Relaxed structures from a DFT study of an O vacancy near the interface of amorphous HfO2 on amorphous InGaZn4O7

They can include metastable forms and reference structures, such as a clean host or a free molecule. Learned potentials proposed many of the starting structures, and made any amorphous part.

A reaction's end (Ga11H2Hf40In11O156Zn44), relaxed in r2SCAN:
264
Lattice="11 0 0 0 11 0 0 0 26.5684" pbc="T T T"
O 4.338 8.726 0.194
O 2.974 6.519 0.603
O 10.943 7.111 0.57
In 1.482 2.573 0.845
O 6.747 8.97 0.84
O 9.704 9.508 0.898
Zn 0.084 10.855 0.952
Zn 7.326 7.125 1.093
O 1.911 10.039 1.1
O 6.161 5.574 1.342
O 5.154 0.025 1.434
Zn 5.889 1.842 1.412
O 1.325 4.538 1.436
Zn 2.8 8.373 1.45
In 7.939 10.517 1.537
Zn 4.391 6.04 1.933
O 10.85 1.603 2.001
Zn 3.31 0.091 2.065
Zn 10.137 7.931 2.177
O 7.788 1.453 2.26
Zn 5.488 9.152 2.397
O 2.61 1.869 2.465
Ga 9.279 2.371 2.747
O 5.423 3.226 2.657
O 8.891 4.139 2.67
Zn 6.916 4.391 2.7
O 8.395 7.266 2.78
O 4.181 7.829 2.85
Zn 1.449 5.198 3.198
O 6.991 9.952 3.531
O 3.435 5.436 3.593
Zn 0.958 1.853 3.706
In 3.714 3.227 3.739
O 0.09 6.518 3.651
O 10.247 9.183 3.899
O 3.933 10.589 3.925
In 9.03 5.717 4.12
Zn 5.736 0.223 4.354
O 1.69 3.545 4.413
Zn 8.156 8.683 4.409
O 9.933 1.881 4.492
O 2.163 8.365 4.549
O 7.09 4.874 4.637
Ga 3.606 7.063 4.578
Zn 10.107 10.946 4.699
Ga 0.377 7.964 4.769
O 4.98 2.044 5.041
O 1.255 0.31 5.075
Ga 2.725 10.045 5.14
Zn 6.329 3.349 5.445
O 8.26 7.211 5.659
O 5.038 7.383 5.687
Zn 1.027 4.693 5.906
O 10.032 4.963 5.859
Zn 9.539 3.069 6.086
Zn 6.513 6.139 6.09
O 8.877 10.401 6.093
O 2.359 6.094 6.266
O 5.993 10.836 6.354
Ga 1.165 1.346 6.637
O 0.073 7.94 6.574
O 7.747 2.417 6.718
Zn 5.359 8.977 6.735
Zn 4.659 1.286 6.774
O 3.3 9.517 6.85
Ga 7.666 0.501 6.926
O 0.442 2.992 6.909
O 5.336 4.498 6.866
In 9.451 6.575 7.319
O 2.833 1.137 7.403
Zn 10.168 9.57 7.357
Zn 3.697 5.294 7.467
Zn 1.97 7.644 7.55
O 0.094 0.29 7.707
O 7.62 5.522 7.958
O 6.345 8.334 8.335
In 6.581 3.642 8.396
O 5.228 2.008 8.498
Ga 2.669 10.455 8.454
O 7.691 0.26 8.74
Zn 0.639 3.878 8.705
O 10.684 5.566 8.718
O 9.397 8.389 8.747
O 3.496 6.89 8.835
O 1.472 9.078 8.826
O 2.603 4.14 8.877
Zn 3.313 2.352 9.207
Ga 0.245 0.917 9.444
Zn 4.638 8.348 9.444
Zn 5.751 0.543 9.628
In 6.74 6.449 9.601
O 4.203 10.244 9.579
O 2.047 0.763 9.833
O 10.687 2.591 9.813
In 7.706 9.337 9.8
O 5.354 4.879 10.02
In 10.955 8.935 10.301
Zn 8.283 1.336 10.432
O 7.378 3.102 10.389
In 3.299 5.5 10.439
O 10.107 10.873 10.389
Ga 10.291 5.903 10.458
O 6.063 7.989 10.848
O 8.439 6.104 10.868
O 4.085 2.082 11.033
O 0.552 7.099 11.056
O 6.912 10.978 11.098
Zn 5.587 3.341 11.351
O 8.951 8.858 11.497
In 3.34 10.969 11.525
Zn 8.427 4.245 11.621
O 10.428 4.537 11.712
Zn 10.781 2.611 11.777
O 1.594 9.778 11.913
O 2.301 4.577 12.066
O 3.727 6.882 12.081
Zn 2.075 7.939 12.164
O 9.097 1.579 12.304
Zn 9.433 10.607 12.265
Zn 2.756 2.648 12.394
Zn 8.32 7.371 12.535
Ga 5.181 7.937 12.575
O 4.733 9.729 12.577
O 1.034 1.796 12.968
Zn 6.403 10.765 12.955
Zn 0.581 5.426 13.058
O 5.153 3.993 13.155
O 6.571 7.018 13.408
O 3.735 0.923 13.459
O 8.186 4.077 13.544
Zn 3.491 5.097 13.606
Zn 1.064 10.84 13.689
O 6.559 1.599 13.796
O 9.576 6.636 13.849
O 1.414 7.091 13.768
Ga 8.293 2.247 13.886
O 10.231 9.943 13.896
Zn 6.487 5.075 13.956
Zn 10.765 8.087 14.339
O 7.199 9.583 14.298
O 2.962 3.187 14.387
O 10.951 4.232 14.61
Zn 4.098 10.249 14.598
Hf 4.821 2.222 14.679
O 4.551 8.196 14.71
O 2.206 9.697 14.864
Hf 1.15 2.659 14.99
O 9.354 1.506 15.199
Hf 9.282 5.213 15.291
O 3.136 5.732 15.43
Hf 2.614 7.69 15.405
Hf 8.787 10.285 15.411
Hf 6.545 7.832 15.53
O 1.01 0.82 15.608
O 7.271 5.867 15.588
O 4.786 0.678 16.028
O 5.121 3.752 16.041
O 8.504 8.309 16.114
O 8.202 3.718 16.211
O 0.681 7.909 16.151
O 7.569 0.439 16.563
O 10.287 9.951 16.683
O 1.865 3.27 16.81
Hf 1.344 10.232 16.867
O 5.414 6.572 17.01
O 5.909 9.098 17.023
Hf 3.403 4.612 17.12
O 9.801 5.971 17.056
Hf 8.76 2.049 17.244
O 2.947 8.762 17.158
Hf 6.627 4.708 17.361
Hf 10.165 7.947 17.496
Hf 5.868 0.065 17.674
O 1.974 0.644 18.103
O 10.285 3.468 18.054
Hf 4.5 7.928 18.182
O 10.189 0.996 18.321
O 2.984 6.223 18.3
O 7.292 2.885 18.352
Hf 0.945 2.256 18.53
O 4.917 4.279 18.493
O 7.718 5.835 18.732
O 0.461 9.268 18.674
O 8.802 8.648 18.91
O 7.517 0.305 19.029
O 4.738 9.89 18.985
Hf 9.615 5.08 19.15
O 5.126 1.502 19.227
O 2.347 3.793 19.202
O 0.196 6.648 19.16
Hf 9.363 10.591 19.599
O 5.63 7.377 19.82
Hf 1.83 5.672 20.037
Hf 4.218 3.248 20.09
Hf 7.682 7.609 20.224
Hf 7.245 2.009 20.351
O 8.687 3.63 20.411
O 0.702 1.973 20.541
Hf 1.156 8.893 20.462
O 2.735 7.559 20.608
Hf 4.429 10.998 20.595
O 10.979 4.627 20.73
O 2.461 10.381 20.708
O 9.014 1.13 20.87
O 9.007 6.365 20.916
O 5.928 3.465 21.103
O 10.886 10.38 21.076
O 3.422 1.71 21.245
O 3.555 4.985 21.204
O 8.362 9.5 21.265
O 6.219 0.526 21.48
Hf 10.081 2.737 21.557
Hf 4.708 7.354 21.672
O 4.832 9.407 21.834
Hf 1.676 0.805 21.987
O 10.976 7.969 22.032
O 6.779 7.878 22.113
O 1.39 5.898 22.304
Hf 10.209 5.879 22.46
Hf 6.749 9.925 22.599
O 7.822 2.531 22.684
O 5.683 5.896 22.736
O 1.723 3.092 22.933
Hf 9.995 9.907 22.925
O 10.869 1.148 23.009
Hf 6.554 4.097 22.973
Hf 2.873 4.619 23.116
O 1.509 9.729 23.081
O 10.295 3.933 23.209
O 3.552 7.444 23.335
O 8.264 5.493 23.425
Hf 1.523 7.676 23.457
O 8.306 10.912 23.537
O 4.606 3.538 23.623
O 8.87 8.307 23.792
O 2.547 0.879 23.908
Hf 7.124 7.091 24.132
O 5.603 0.734 24.385
O 10.92 6.694 24.454
O 6.195 8.946 24.46
Hf 7.731 1.514 24.625
Hf 0.467 2.489 24.558
H 3.807 9.732 24.698
O 2.481 5.737 24.771
O 10.772 9.755 24.85
Hf 4.063 2.036 24.866
Zn 9.102 4.189 24.925
O 7.138 3.612 24.977
O 9.493 2.129 25.164
Hf 1.953 10.349 25.153
O 5.577 6.255 25.322
Hf 3.889 7.337 25.421
O 1.933 8.269 25.363
O 2.34 3.034 25.543
O 10.944 4.167 25.744
Hf 9.875 8.11 25.653
O 8.221 6.979 25.915
O 0.86 0.957 26.046
Hf 5.501 10.224 25.965
H 3.618 0.366 26.064
O 7.269 0.373 26.267
Zn 5.875 4.496 26.259
Hf 1.119 5.702 26.35
O 5.019 2.745 26.461

A reaction's end (Ga11H2Hf40In11O156Zn44), relaxed in HSE06:
264
Lattice="11 0 0 0 11 0 0 0 26.5684" pbc="T T T"
H 3.669 0.763 0.08
O 3.006 6.745 0.558
O 10.89 7.106 0.553
In 1.399 2.668 0.885
O 6.474 8.952 0.906
O 9.642 9.498 0.914
Zn 10.99 10.914 0.971
O 4.976 0.149 1.147
Zn 7.295 7.136 1.121
O 1.85 10.042 1.081
O 6.11 5.604 1.339
Zn 5.817 1.914 1.4
O 1.438 4.664 1.354
Zn 2.632 8.402 1.603
In 7.909 10.468 1.612
O 10.781 1.681 1.946
Zn 4.352 6.074 1.957
Zn 3.251 0.114 2.146
O 7.708 1.449 2.213
Zn 10.091 7.924 2.203
O 2.543 1.894 2.453
Ga 9.186 2.393 2.735
O 5.343 3.254 2.651
O 8.822 4.163 2.655
Zn 6.842 4.417 2.724
Zn 5.45 9.132 2.704
O 8.335 7.305 2.778
O 4.087 7.869 2.772
Zn 1.393 5.25 3.161
O 6.97 10.001 3.543
O 3.396 5.47 3.575
O 0.041 6.573 3.612
Zn 0.885 1.9 3.715
In 3.657 3.264 3.762
O 10.223 9.216 3.9
O 3.995 10.539 3.883
In 8.968 5.748 4.124
O 1.616 3.616 4.336
Zn 5.747 0.348 4.411
O 9.891 1.9 4.45
O 2.138 8.389 4.495
Zn 8.201 8.787 4.542
O 7.043 4.908 4.629
Ga 3.498 6.993 4.706
Zn 10.125 10.98 4.726
Ga 0.351 7.994 4.766
O 1.283 0.343 5.053
O 4.93 2.103 5.056
Ga 2.736 10.049 5.127
Zn 6.317 3.39 5.507
O 5.047 7.451 5.575
O 8.248 7.224 5.673
O 10.017 4.993 5.832
Zn 1.006 4.715 5.88
Zn 9.539 3.091 6.083
Zn 6.481 6.179 6.09
O 8.846 10.377 6.066
O 2.403 6.121 6.217
O 5.982 10.872 6.358
Ga 1.176 1.356 6.64
O 0.081 7.938 6.57
O 7.748 2.425 6.718
Zn 5.345 8.992 6.727
Zn 4.655 1.338 6.808
O 3.285 9.513 6.836
Ga 7.666 0.515 6.925
O 0.459 3.014 6.886
O 5.345 4.55 6.905
In 9.445 6.569 7.324
O 2.83 1.122 7.411
Zn 10.171 9.576 7.353
Zn 3.675 5.276 7.522
Zn 1.96 7.669 7.573
O 0.063 0.322 7.686
O 7.648 5.517 7.984
O 6.332 8.328 8.322
In 6.605 3.649 8.414
O 5.224 2.039 8.535
Ga 2.675 10.466 8.465
O 7.694 0.255 8.734
Zn 0.628 3.883 8.701
O 10.699 5.59 8.728
O 9.389 8.402 8.74
O 1.45 9.117 8.831
O 2.599 4.148 8.909
O 3.451 6.894 8.851
Zn 3.308 2.356 9.242
Ga 0.254 0.916 9.433
Zn 4.636 8.343 9.415
Zn 5.76 0.524 9.6
In 6.749 6.439 9.601
O 4.2 10.242 9.594
O 2.051 0.771 9.839
O 10.704 2.586 9.824
In 7.698 9.337 9.785
O 5.347 4.903 10.062
In 10.918 8.93 10.268
Zn 8.279 1.345 10.431
O 7.376 3.11 10.42
O 10.134 10.876 10.398
In 3.305 5.508 10.461
Ga 10.298 5.912 10.465
O 6.068 7.992 10.826
O 8.445 6.11 10.883
O 4.063 2.083 11.081
O 0.527 7.136 11.08
O 6.921 10.981 11.094
Zn 5.574 3.341 11.354
O 8.938 8.874 11.491
In 3.364 10.98 11.536
Zn 8.447 4.248 11.619
O 10.443 4.547 11.722
Zn 10.793 2.611 11.779
O 1.639 9.823 11.972
O 2.31 4.605 12.108
O 3.725 6.902 12.107
Zn 2.064 7.961 12.155
O 9.11 1.584 12.313
Zn 9.447 10.607 12.256
Zn 2.754 2.675 12.428
Zn 8.322 7.375 12.517
Ga 5.196 7.951 12.512
O 4.742 9.731 12.611
Zn 6.411 10.774 12.946
O 1.036 1.831 13.023
Zn 0.604 5.435 13.062
O 5.167 3.994 13.19
O 6.554 7.058 13.417
O 3.757 0.93 13.502
O 8.207 4.089 13.566
Zn 3.517 5.116 13.623
Zn 1.079 10.857 13.697
O 6.573 1.6 13.817
O 1.413 7.127 13.783
Ga 8.296 2.254 13.867
Zn 6.509 5.102 13.931
O 9.564 6.659 13.862
O 10.229 9.973 13.92
Zn 10.758 8.109 14.324
O 7.188 9.613 14.34
O 2.982 3.201 14.437
O 10.971 4.259 14.649
Zn 4.106 10.259 14.621
Hf 4.838 2.227 14.686
O 4.538 8.231 14.803
O 2.203 9.747 14.929
Hf 1.163 2.681 15.015
O 9.323 1.525 15.211
Hf 9.281 5.229 15.276
Hf 2.604 7.719 15.406
Hf 8.785 10.306 15.425
O 3.134 5.762 15.454
Hf 6.545 7.854 15.519
O 7.269 5.885 15.584
O 0.975 0.865 15.678
O 4.822 0.707 16.067
O 5.136 3.771 16.067
O 8.513 8.322 16.112
O 8.208 3.755 16.245
O 0.666 7.961 16.158
O 7.604 0.443 16.631
O 10.259 9.981 16.731
O 1.891 3.275 16.853
Hf 1.319 10.239 16.876
O 5.433 6.567 17.028
Hf 3.424 4.616 17.107
O 9.787 5.979 17.061
O 5.932 9.101 17.054
Hf 8.793 2.078 17.233
O 2.92 8.744 17.199
Hf 6.624 4.715 17.343
Hf 10.146 7.955 17.48
Hf 5.887 0.067 17.69
O 1.973 0.619 18.15
O 10.318 3.468 18.051
Hf 4.512 7.948 18.159
O 2.994 6.206 18.325
O 10.185 1.024 18.372
O 7.311 2.863 18.36
Hf 0.973 2.244 18.549
O 4.928 4.278 18.504
O 0.43 9.261 18.697
O 7.721 5.844 18.752
O 8.786 8.636 18.908
O 4.729 9.899 18.996
O 7.498 0.262 19.101
Hf 9.636 5.069 19.132
O 0.204 6.607 19.145
O 2.366 3.77 19.248
O 5.142 1.507 19.261
Hf 9.369 10.578 19.593
O 5.598 7.358 19.821
Hf 1.843 5.677 20.003
Hf 4.243 3.25 20.088
Hf 7.674 7.536 20.155
Hf 7.261 2.003 20.346
O 8.705 3.609 20.421
Hf 1.167 8.923 20.462
Hf 4.448 0.003 20.61
O 0.75 1.953 20.585
O 10.986 4.599 20.715
O 2.707 7.551 20.657
O 2.49 10.384 20.802
O 9.02 1.115 20.896
O 9.015 6.336 20.893
O 5.957 3.485 21.104
O 10.898 10.385 21.085
O 3.576 4.994 21.217
O 3.464 1.714 21.293
O 8.428 9.484 21.273
O 6.218 0.543 21.527
Hf 10.108 2.706 21.537
Hf 4.717 7.359 21.67
O 4.889 9.393 21.811
O 10.985 7.942 21.98
Hf 1.732 0.824 22.065
O 6.808 7.831 22.056
O 1.384 5.84 22.302
Hf 10.203 5.838 22.423
Hf 6.83 9.893 22.511
O 7.815 2.533 22.722
O 5.654 5.931 22.829
Hf 10.002 9.921 22.915
O 1.81 2.983 23.013
Hf 6.581 4.122 22.957
O 10.91 1.142 23.054
Hf 2.867 4.602 23.081
O 1.426 9.71 23.136
O 10.323 3.905 23.193
O 3.522 7.558 23.331
O 8.265 5.5 23.411
Hf 1.483 7.632 23.392
O 8.307 10.939 23.515
O 4.616 3.572 23.602
O 8.878 8.322 23.771
O 2.702 0.695 24.026
Hf 7.127 7.122 24.11
O 10.868 6.655 24.393
O 6.259 8.999 24.374
O 5.59 0.809 24.596
Hf 7.744 1.535 24.617
Hf 0.426 2.509 24.597
O 2.542 5.746 24.738
Hf 4.043 2.144 24.851
Zn 9.097 4.23 24.928
O 10.707 9.797 24.896
O 7.123 3.664 24.97
O 9.47 2.194 25.193
Hf 1.82 10.252 25.205
O 1.73 8.151 25.328
O 5.553 6.438 25.378
Hf 3.827 7.409 25.362
O 2.285 3.016 25.568
Hf 9.866 8.115 25.641
O 10.943 4.223 25.748
O 3.835 9.441 25.692
O 8.172 7.072 25.922
O 0.828 0.938 26.027
Hf 5.742 10.225 25.969
O 7.483 0.272 26.242
Zn 5.867 4.59 26.243
Hf 1.117 5.791 26.286
H 2.99 0.992 26.366
O 4.975 2.867 26.431

A reaction's end (Ga11H2Hf40In11O156Zn44), relaxed in HSE06:
264
Lattice="11 0 0 0 11 0 0 0 26.5684" pbc="T T T"
H 3.076 1.529 0.214
O 2.966 6.537 0.547
O 10.975 7.128 0.558
In 1.674 2.531 0.797
O 6.738 9.013 0.893
O 9.732 9.533 0.957
O 1.898 10.15 0.985
Zn 0.054 10.956 0.978
Zn 7.333 7.165 1.125
Zn 2.822 8.477 1.202
O 5.127 0.087 1.34
O 1.411 4.486 1.345
Zn 5.886 1.899 1.445
O 6.162 5.616 1.363
In 7.981 10.545 1.563
Zn 4.367 6.073 1.881
Zn 3.296 0.203 2.021
O 10.886 1.684 1.971
O 7.808 1.496 2.22
Zn 10.177 7.941 2.201
Zn 5.476 9.302 2.438
O 2.596 1.905 2.647
Ga 9.301 2.418 2.701
O 5.395 3.256 2.708
O 8.873 4.177 2.685
Zn 6.891 4.422 2.732
O 4.162 7.935 2.678
O 8.418 7.298 2.798
Zn 1.451 5.215 3.122
O 7.014 10.024 3.54
O 3.436 5.542 3.577
O 0.108 6.54 3.645
Zn 0.932 1.952 3.733
In 3.699 3.292 3.806
O 10.283 9.197 3.934
O 3.974 10.567 3.871
In 9.009 5.747 4.133
Zn 5.731 0.28 4.402
O 1.67 3.666 4.414
Ga 3.696 7.234 4.392
Zn 8.182 8.718 4.41
O 9.94 1.909 4.454
O 2.196 8.396 4.603
O 7.07 4.899 4.651
Zn 10.145 10.974 4.71
Ga 0.41 7.963 4.793
O 1.28 0.353 5.099
O 4.945 2.096 5.095
Ga 2.751 10.108 5.127
Zn 6.316 3.386 5.505
O 5.052 7.483 5.581
O 8.226 7.236 5.67
Zn 0.956 4.705 5.93
O 9.971 4.978 5.857
Zn 9.521 3.073 6.072
Zn 6.47 6.186 6.065
O 8.898 10.464 6.099
O 6.021 10.882 6.357
O 2.215 6.026 6.487
O 0.016 7.936 6.573
Ga 1.166 1.357 6.674
O 7.741 2.443 6.734
Zn 4.641 1.279 6.813
Zn 5.35 9.017 6.754
O 3.394 9.706 6.827
Ga 7.676 0.536 6.946
O 0.396 2.982 6.917
O 5.34 4.57 6.907
In 9.413 6.579 7.321
Zn 10.146 9.577 7.351
O 2.817 1.217 7.465
Zn 3.658 5.274 7.522
O 0.135 0.263 7.735
Zn 1.82 7.491 7.71
O 7.627 5.528 8.012
O 6.323 8.34 8.347
In 6.572 3.672 8.43
O 5.251 2.03 8.516
Ga 2.672 10.457 8.458
O 7.698 0.258 8.749
Zn 0.64 3.895 8.713
O 10.687 5.598 8.715
O 9.38 8.403 8.75
O 1.489 9.057 8.823
O 3.5 6.876 8.916
O 2.599 4.129 8.961
Zn 3.314 2.341 9.235
Ga 0.264 0.911 9.462
Zn 4.63 8.349 9.477
Zn 5.747 0.546 9.637
In 6.738 6.455 9.628
O 4.203 10.247 9.595
O 10.713 2.583 9.819
In 7.695 9.34 9.805
O 2.054 0.727 9.861
O 5.376 4.878 10.057
In 10.941 8.945 10.283
Zn 8.28 1.337 10.441
O 7.383 3.103 10.402
O 10.126 10.872 10.402
In 3.334 5.484 10.49
Ga 10.285 5.918 10.455
O 8.441 6.105 10.877
O 6.08 7.992 10.86
O 0.529 7.129 11.039
O 4.097 2.06 11.051
O 6.92 10.976 11.099
Zn 5.594 3.32 11.376
O 8.945 8.862 11.485
In 3.346 10.956 11.542
Zn 8.445 4.247 11.622
O 10.442 4.543 11.694
Zn 10.781 2.61 11.781
O 1.609 9.782 11.928
O 2.323 4.582 12.105
O 3.733 6.907 12.078
Zn 2.063 7.93 12.145
O 9.099 1.579 12.309
Zn 9.434 10.598 12.267
Zn 2.77 2.644 12.407
Zn 8.329 7.374 12.535
Ga 5.184 7.94 12.588
O 4.744 9.73 12.585
O 1.042 1.799 12.969
Zn 6.402 10.77 12.959
Zn 0.576 5.414 13.069
O 5.162 3.99 13.182
O 6.578 7.024 13.413
O 3.75 0.917 13.47
O 8.193 4.071 13.545
Zn 3.491 5.062 13.664
Zn 1.061 10.832 13.691
O 6.557 1.601 13.802
O 1.412 7.085 13.754
Ga 8.288 2.243 13.883
O 9.576 6.623 13.855
O 10.225 9.94 13.902
Zn 6.505 5.082 13.953
Zn 10.759 8.078 14.34
O 7.212 9.59 14.309
O 2.971 3.167 14.397
O 10.942 4.216 14.612
Zn 4.102 10.245 14.611
Hf 4.824 2.218 14.697
O 4.558 8.184 14.706
O 2.211 9.701 14.873
Hf 1.15 2.649 14.982
O 9.322 1.497 15.205
Hf 9.277 5.206 15.298
Hf 2.614 7.682 15.378
Hf 8.793 10.286 15.43
O 3.116 5.728 15.476
Hf 6.563 7.835 15.527
O 0.987 0.822 15.615
O 7.277 5.866 15.594
O 4.801 0.67 16.034
O 5.108 3.746 16.071
O 0.687 7.894 16.134
O 8.517 8.301 16.112
O 8.181 3.719 16.215
O 7.578 0.423 16.602
O 10.299 9.927 16.682
O 1.863 3.263 16.791
Hf 1.353 10.205 16.851
O 5.426 6.555 17.011
O 5.923 9.086 17.024
O 9.809 5.959 17.063
O 2.958 8.721 17.136
Hf 8.748 2.059 17.248
Hf 3.389 4.612 17.175
Hf 6.61 4.697 17.367
Hf 10.185 7.935 17.495
Hf 5.864 0.06 17.688
O 10.278 3.448 18.034
O 1.991 0.612 18.079
Hf 4.515 7.915 18.16
O 10.173 0.975 18.29
O 7.292 2.89 18.371
O 3.009 6.22 18.382
Hf 0.946 2.217 18.469
O 4.914 4.27 18.516
O 0.517 9.218 18.631
O 7.727 5.845 18.744
O 8.82 8.641 18.912
O 4.724 9.871 18.97
O 7.495 0.31 19.067
Hf 9.633 5.069 19.142
O 5.096 1.477 19.216
O 2.35 3.774 19.151
O 0.21 6.63 19.178
Hf 9.338 10.607 19.591
O 5.613 7.368 19.823
Hf 4.186 3.214 20.099
Hf 1.835 5.616 20.096
Hf 7.684 7.559 20.179
O 0.7 1.884 20.449
Hf 7.254 2.029 20.388
O 8.728 3.619 20.413
Hf 1.14 8.848 20.438
Hf 4.412 10.984 20.579
O 0.011 4.597 20.695
O 2.694 7.494 20.754
O 2.463 10.316 20.75
O 9.031 1.144 20.876
O 9.024 6.347 20.902
O 10.875 10.334 21.029
O 5.902 3.478 21.083
O 3.399 1.669 21.239
O 3.441 4.802 21.296
O 8.392 9.491 21.26
O 6.196 0.526 21.471
Hf 10.173 2.738 21.507
Hf 4.71 7.368 21.683
O 4.865 9.4 21.8
Hf 1.643 0.786 21.977
O 0.009 7.917 22.011
O 6.805 7.851 22.079
O 1.357 5.807 22.373
Hf 10.184 5.895 22.471
Hf 6.782 9.913 22.528
O 7.686 2.515 22.671
O 1.461 2.928 22.708
O 5.646 5.906 22.747
Hf 9.991 9.913 22.89
O 10.802 1.074 22.999
Hf 6.412 4.069 22.989
O 1.36 9.743 23.099
O 10.214 3.94 23.173
Hf 2.693 4.366 23.217
O 8.257 5.532 23.435
Hf 1.576 7.637 23.423
O 3.62 7.618 23.378
O 8.291 10.909 23.505
O 4.524 3.439 23.645
O 8.901 8.304 23.782
O 2.538 0.83 23.912
Hf 7.152 7.116 24.103
O 6.203 8.994 24.383
O 5.634 0.791 24.473
Hf 0.323 2.526 24.51
O 10.945 6.764 24.47
Hf 7.695 1.521 24.567
O 2.435 5.831 24.692
O 7.104 3.63 24.949
Zn 9.02 4.238 24.909
O 10.679 9.837 24.913
Hf 4.01 1.956 25.037
O 2.253 3.275 25.127
Hf 1.702 10.41 25.109
O 9.415 2.199 25.15
O 5.647 6.25 25.312
O 2.018 8.399 25.289
Hf 3.922 7.217 25.375
O 10.85 4.244 25.7
Hf 9.875 8.131 25.666
H 3.753 10.97 25.709
O 8.21 7.06 25.932
O 0.74 1.07 25.975
Hf 5.67 10.232 25.965
O 7.404 0.334 26.248
Zn 5.945 4.529 26.28
Hf 1.087 5.686 26.293
O 5.055 2.831 26.485
O 4.351 8.767 26.488
